Relaxed surfaces of Ba2TaZnO6 (Fm-3m)

Miller indices refer to the conventional cell with roughly a = 8.2 Å. A slab's termination, or an adsorbate's site, needn't be the most stable one. Unless it was free, the lattice is the bulk crystal's, which may come from another functional.

A (311) slab (10 Ba, 30 O, 5 Ta and 5 Zn atoms, net moment 2.5 μB), relaxed in r2SCAN+rVV10 with the first 16 atoms held:
50
Lattice="5.7474 0 0 -2.8737 9.531 0 0 0 28.0387" pbc="T T F"
Ta 0 5.199 12.189
Ba 0 1.733 12.801
O 2.874 1.712 12.846
O -1.402 6.467 12.787
O 1.402 6.467 12.787
Zn 2.874 7.798 13.414
Ba 2.874 4.332 14.027
O 0 4.353 13.982
O -1.402 9.129 14.042
O 1.402 9.129 14.042
Ta 2.874 0.866 14.639
O 1.472 2.135 15.237
O 4.276 2.135 15.237
Ba 0 6.932 15.252
O 2.874 6.911 15.297
Zn 0 3.466 15.865
Ba 2.874 1.005 8.03
O 0 1.144 7.978
O -1.496 8.349 8.856
O 1.496 8.349 8.856
Zn 0 7.305 9.008
O 2.874 3.506 9.051
Ba 0 3.397 9.268
Ta 0 0.042 9.584
O 1.429 1.255 10.298
O 4.318 1.255 10.298
O 0 5.95 10.254
Ba 2.874 6.076 10.448
Zn 2.874 2.601 10.999
O 2.874 8.656 11.378
O 1.399 3.949 11.542
O 4.348 3.949 11.542
Ba 0 8.773 11.717
O 2.874 0.044 16.418
Ba 2.874 9.376 16.373
O 1.446 4.676 16.596
O 4.302 4.676 16.596
Ta 2.874 6.034 17.201
Ba 2.874 2.609 17.691
O -1.425 7.248 17.704
O 1.425 7.248 17.704
Zn 0 8.625 18.123
O 2.874 5.081 18.86
Ba 0 5.34 18.905
O 1.454 0.316 18.972
O 4.294 0.316 18.972
O 0 2.746 18.977
Ta 0 1.1 19.747
O 0.673 1.127 21.755
O 5.074 1.127 21.755

A (311) slab (10 Ba, 30 O, 5 Ta and 5 Zn atoms, net moment 4.7 μB), relaxed in r2SCAN+rVV10 with the first 20 atoms held:
50
Lattice="5.7474 0 0 -2.8737 9.531 0 0 0 27.4855" pbc="T T F"
Ta 0 0 11.576
O 1.402 1.268 12.174
O 4.345 1.268 12.174
O 0 6.044 12.233
Ba 2.874 6.065 12.189
Zn 2.874 2.599 12.801
O 1.402 3.931 13.429
O 4.345 3.931 13.429
Ba 0 8.665 13.414
O 2.874 8.686 13.369
Ta 0 5.199 14.027
Ba 0 1.733 14.639
O -1.402 6.467 14.625
O 1.402 6.467 14.625
O 2.874 1.712 14.684
Zn 2.874 7.798 15.252
O 0 4.353 15.82
Ba 2.874 4.332 15.865
O -1.402 9.129 15.88
O 1.402 9.129 15.88
O 1.613 3.051 8.333
O 4.134 3.051 8.333
Zn 0 2.24 8.357
O 0 8.067 8.518
Ba 2.874 7.754 8.676
Ta 2.874 4.258 9.215
O -1.523 5.597 9.533
O 1.523 5.597 9.533
O 0 0.804 9.637
Ba 2.874 0.861 9.812
Zn 0 6.865 10.274
O 2.874 3.481 10.889
O -1.491 8.276 10.894
O 1.491 8.276 10.894
Ba 0 3.538 11.144
Ta 2.874 0.842 16.445
O 1.473 2.155 17.109
O 4.274 2.155 17.109
O 2.874 6.835 17.117
Ba 0 6.96 17.166
Zn 0 3.494 17.755
O 2.874 0.128 18.27
Ba 2.874 9.438 18.349
O 1.494 4.703 18.489
O 4.253 4.703 18.489
Ta 2.874 6.034 18.793
Ba 2.874 2.51 19.401
O 0 2.284 19.485
O -1.714 7.289 19.668
O 1.714 7.289 19.668

A (111) slab (12 Ba, 36 O, 6 Ta and 6 Zn atoms, net moment 5.6 μB), relaxed in r2SCAN+rVV10:
60
Lattice="5.7474 0 0 0 9.9548 0 0 0 29.8783" pbc="T T F"
Zn 5.726 3.44 8.453
O 1.41 4.556 8.722
O 4.033 4.026 8.808
O 4.625 9.293 8.859
Ba 2.929 1.493 9.023
Ba 0.022 6.854 8.989
O 1.332 9.183 9.002
O 0.21 1.745 9.14
O 3.184 6.712 9.319
Ta 2.771 4.913 10.086
Ta 0.058 0.062 10.278
O 4.255 5.776 11.14
O 2.799 3.341 11.21
O 1.413 5.739 11.249
O 4.311 0.83 11.262
O 5.735 8.357 11.304
O 1.47 0.796 11.389
Ba 2.882 8.285 11.438
Ba 5.699 3.326 11.543
Zn 0.019 6.663 12.539
Zn 2.863 1.655 12.574
O 4.298 2.525 13.739
O 5.682 4.936 13.744
Ba 2.833 4.99 13.72
O 1.492 7.498 13.746
O 4.28 7.496 13.727
O 1.351 2.515 13.769
Ba 0 9.943 13.785
O 2.901 9.931 13.801
Ta 5.707 3.318 14.909
Ta 2.884 8.295 14.909
O 1.351 4.121 16.049
Ba 0 6.648 16.034
O 2.901 6.66 16.018
Ba 2.833 1.646 16.099
O 5.682 1.7 16.075
O 4.298 4.111 16.079
O 1.492 9.093 16.072
O 4.28 9.094 16.092
Zn 2.863 4.981 17.244
Zn 0.019 9.927 17.28
Ba 5.699 3.309 18.275
O 1.47 5.84 18.43
Ba 2.882 8.306 18.381
O 5.735 8.233 18.514
O 1.413 0.897 18.57
O 2.799 3.295 18.609
O 4.311 5.806 18.557
O 4.255 0.86 18.679
Ta 0.058 6.573 19.54
Ta 2.771 1.723 19.732
O 3.184 9.879 20.5
O 0.21 4.891 20.679
Ba 2.929 5.142 20.796
O 1.332 7.407 20.817
Ba 0.022 9.737 20.83
O 4.033 2.61 21.011
O 4.625 7.298 20.96
O 1.41 2.08 21.097
Zn 5.726 3.196 21.366

A (110) slab (16 Ba, 48 O, 8 Ta and 8 Zn atoms, net moment 7.6 μB), relaxed in r2SCAN+rVV10:
80
Lattice="5.7474 0 0 0 16.2562 0 0 0 27.225" pbc="T T F"
O 4.643 7.555 7.789
O 1.417 16.229 7.862
O 4.143 16.243 8.228
O 1.737 8.162 8.279
O 5.617 10.186 9.02
O 0.031 5.966 9.149
Ta 5.72 8.251 9.133
Ta 0.113 16.237 9.119
O 0.047 2.044 9.206
O 0.033 14.175 9.217
Ba 2.869 1.956 9.292
Ba 2.941 6.133 9.296
Ba 2.866 14.278 9.297
Ba 2.887 10.165 9.393
Zn 0.009 3.982 9.525
Zn 5.738 12.223 9.548
O 1.459 8.112 10.548
O 4.433 8.137 10.593
O 4.244 16.245 10.579
O 4.235 4.033 10.697
O 1.539 4.119 10.66
O 1.544 12.095 10.651
O 4.234 12.177 10.724
O 1.312 16.24 10.689
Ba 5.732 1.995 12.145
O 2.839 2.083 12.114
O 2.899 6.057 12.118
O 2.877 10.184 12.131
O 2.835 14.155 12.108
Ta 2.873 4.067 12.157
Ba 0.002 6.121 12.156
Zn 2.901 8.117 12.189
Ba 5.731 10.137 12.217
Ta 2.857 12.19 12.186
Ba 5.722 14.251 12.15
Zn 2.817 16.247 12.154
O 1.453 4.07 13.5
O 4.249 4.06 13.546
O 1.417 12.182 13.493
O 4.326 -0.001 13.61
O 1.364 8.111 13.612
O 4.23 12.181 13.569
O 4.315 8.107 13.676
O 1.392 16.248 13.663
Ba 2.847 2.039 14.95
O 5.727 1.992 15.04
Zn 0.02 4.059 14.979
O 0 6.119 15.05
Ba 2.868 6.054 15.012
Ta 5.743 8.108 15.01
Ba 2.857 10.18 15.024
Zn 0.008 12.185 15.013
Ba 2.843 14.184 15.018
Ta 5.719 16.242 14.983
O 5.728 10.093 15.053
O 5.701 14.277 15.06
O 1.37 8.109 16.444
O 1.311 0.016 16.471
O 4.368 0.06 16.494
O 4.42 8.091 16.532
O 1.53 12.193 16.478
O 1.538 4.036 16.576
O 4.312 4.065 16.623
O 4.345 12.184 16.591
Zn 2.865 8.192 17.643
Zn 2.829 16.209 17.623
Ba 5.732 2.009 17.774
Ba 0.05 6.044 17.871
Ba 5.731 10.218 17.877
Ba 5.718 14.152 17.871
Ta 2.827 3.926 18.036
O 2.89 6.209 18.019
O 2.807 10.13 17.96
Ta 2.732 12.196 18.048
O 2.816 14.256 17.954
O 2.726 1.991 18.15
O 4.59 4.016 18.892
O 4.448 12.186 18.942
O 1.427 12.198 19.305
O 1.752 4.626 19.381

A (210) slab (12 Ba, 36 O, 6 Ta and 6 Zn atoms, net moment 5.6 μB), relaxed in r2SCAN+rVV10:
60
Lattice="8.1281 0 0 -4.064 9.0875 0 0 0 26.705" pbc="T T F"
O 7.464 0.569 7.066
Ba 6.054 2.772 7.995
O -2.032 8.997 8.518
O 5.883 0.06 8.664
Ta 0.171 0.227 8.706
O -0.336 4.608 8.861
O 4.165 4.708 8.903
Zn 3.928 0.179 9.002
O 4.062 1.983 9.649
O -0.004 1.767 9.69
Ba 1.929 6.311 9.665
Ba -2.094 6.394 9.833
O 3.913 7.983 9.989
Ta 3.968 3.721 10.53
O 6.089 3.666 10.569
O -0.033 8.186 10.64
Zn 0.016 3.671 10.655
O 2.056 3.75 10.679
Ba 6.094 0.932 11.523
O 4.078 5.464 11.55
Ba 2.066 0.999 11.606
O -0.017 5.552 11.578
O 4.126 2.757 12.313
O -2.002 7.347 12.43
O 1.978 7.318 12.38
O 0.003 2.662 12.488
Ta 0.009 7.288 12.459
Zn 4.03 7.206 12.551
O 8.115 0.013 13.309
Ba 6.078 4.52 13.319
Ba 2.05 4.567 13.386
O 0.013 9.075 13.396
Ta -0.009 1.8 14.246
Zn 4.098 1.882 14.154
O -0.003 6.426 14.217
O 2.002 1.741 14.275
O 6.15 1.769 14.325
O 4.002 6.33 14.392
O 0.017 3.535 15.127
Ba -2.066 8.088 15.099
O 4.05 3.624 15.155
Ba 2.034 8.156 15.182
O -2.056 5.337 16.026
Zn -0.016 5.416 16.05
O 0.033 0.901 16.065
O 2.039 5.421 16.136
Ta 4.16 5.367 16.175
O 4.215 1.105 16.716
Ba 2.094 2.693 16.872
Ba 6.199 2.777 17.04
O 0.004 7.321 17.015
O 4.066 7.105 17.056
Zn -3.928 8.908 17.703
O 3.963 4.38 17.802
O 0.336 4.48 17.844
Ta -0.171 8.861 17.999
O 2.245 9.027 18.041
O 2.032 0.09 18.187
Ba 2.074 6.315 18.71
O 0.664 8.519 19.639
